Relaxed crystal structures

Sc5SiN5 (P4/mmm), relaxed in r2SCAN:
{"group": "P4/mmm", "cell": {"a": 3.194, "c": 12.476}, "sites": [["Sc", "1a", 0, 0, 0], ["Sc", "2g", 0, 0, 0.3597], ["Sc", "2h", 0.5, 0.5, 0.1787], ["Si", "1d", 0.5, 0.5, 0.5], ["N", "1c", 0.5, 0.5, 0], ["N", "2g", 0, 0, 0.1811], ["N", "2h", 0.5, 0.5, 0.3537]]}

Sc5Si4N5 (P4/mmm), relaxed in r2SCAN:
{"group": "P4/mmm", "cell": {"a": 3.281, "c": 16.382}, "sites": [["N", "1a", 0, 0, 0], ["Sc", "1c", 0.5, 0.5, 0], ["Sc", "2g", 0, 0, 0.1321], ["N", "2h", 0.5, 0.5, 0.1361], ["N", "2g", 0, 0, 0.2735], ["Sc", "2h", 0.5, 0.5, 0.2641], ["Si", "2g", 0, 0, 0.3838], ["Si", "2h", 0.5, 0.5, 0.4297]]}
